Relaxed structures: Pm-3m YAg(110) on P21/m HfS3(001)

1 cell of YAg(110) on 1 of HfS3(001), with [001] along [010]; the film is strained by −0.2% and −0.5% in the plane and +0.4% along its normal. The learned potential PET-MAD placed the film on the substrate, for up to three pairs of terminations. DFT then relaxed up to 6 Å on each side of the interface, with the rest of the substrate held and the rest of the film rigid, and the same atoms of each slab alone.

The interface (5 Ag, 6 Hf, 18 S and 5 Y atoms), relaxed in r2SCAN+rVV10:
34
Lattice="3.5909 0 0 0 5.0957 0 0 0 50.4" pbc="T T F"
S 0.893 1.917 7.144
S 0.899 4.937 7.134
Hf 2.691 0.877 8.693
S 2.692 3.425 9.594
S 0.897 0.874 10.541
Hf 0.898 3.424 11.438
S 2.693 2.38 12.984
S 2.693 4.452 12.999
S 0.898 1.025 16.041
S 0.898 3.098 16.057
Hf 2.693 2.054 17.602
S 2.693 4.603 18.504
S 0.898 2.053 19.456
Hf 0.898 4.602 20.357
S 2.693 0.535 21.918
S 2.693 3.558 21.902
S 0.898 2.203 24.96
S 0.898 4.276 24.975
Hf 2.693 3.232 26.521
S 2.693 0.685 27.436
S 0.898 3.232 28.373
Hf 0.898 0.684 29.282
S 2.694 1.95 30.829
S 2.693 4.512 30.829
Y 0.898 0.682 32.614
Ag 2.693 3.229 33.428
Ag 2.694 0.676 35.327
Y 0.898 3.224 35.706
Y 0.898 0.676 38.173
Ag 2.694 3.224 38.173
Y 0.897 3.219 40.713
Ag 2.695 0.672 40.822
Ag 2.692 3.22 43.084
Y 0.899 0.672 43.306

The slab of P21/m HfS3(001) alone (6 Hf and 18 S atoms), relaxed in r2SCAN+rVV10:
24
Lattice="3.5909 0 0 0 5.0957 0 0 0 38.4" pbc="T T F"
S 0.893 1.917 7.366
S 0.899 4.937 7.356
Hf 2.691 0.877 8.915
S 2.692 3.425 9.815
S 0.897 0.874 10.763
Hf 0.898 3.424 11.66
S 2.693 2.38 13.206
S 2.693 4.452 13.221
S 0.898 1.025 16.263
S 0.898 3.098 16.279
Hf 2.693 2.054 17.824
S 2.693 4.603 18.726
S 0.898 2.053 19.677
Hf 0.898 4.602 20.579
S 2.693 0.535 22.14
S 2.693 3.558 22.124
S 0.898 2.203 25.182
S 0.898 4.276 25.197
Hf 2.693 3.232 26.743
S 2.694 0.685 27.648
S 0.898 3.231 28.598
Hf 0.898 0.684 29.504
S 2.693 1.723 31.061
S 2.695 4.737 31.057

The strained slab of Pm-3m YAg(110) alone (5 Ag and 5 Y atoms), relaxed in r2SCAN+rVV10:
10
Lattice="3.5909 0 0 0 5.0957 0 0 0 24" pbc="T T F"
Y 0.899 0.675 6.835
Ag 2.694 3.223 7.108
Ag 2.694 0.675 9.346
Y 0.898 3.223 9.471
Y 0.898 0.677 11.997
Ag 2.694 3.225 11.997
Y 0.897 3.22 14.538
Ag 2.695 0.674 14.646
Ag 2.692 3.222 16.909
Y 0.899 0.674 17.131
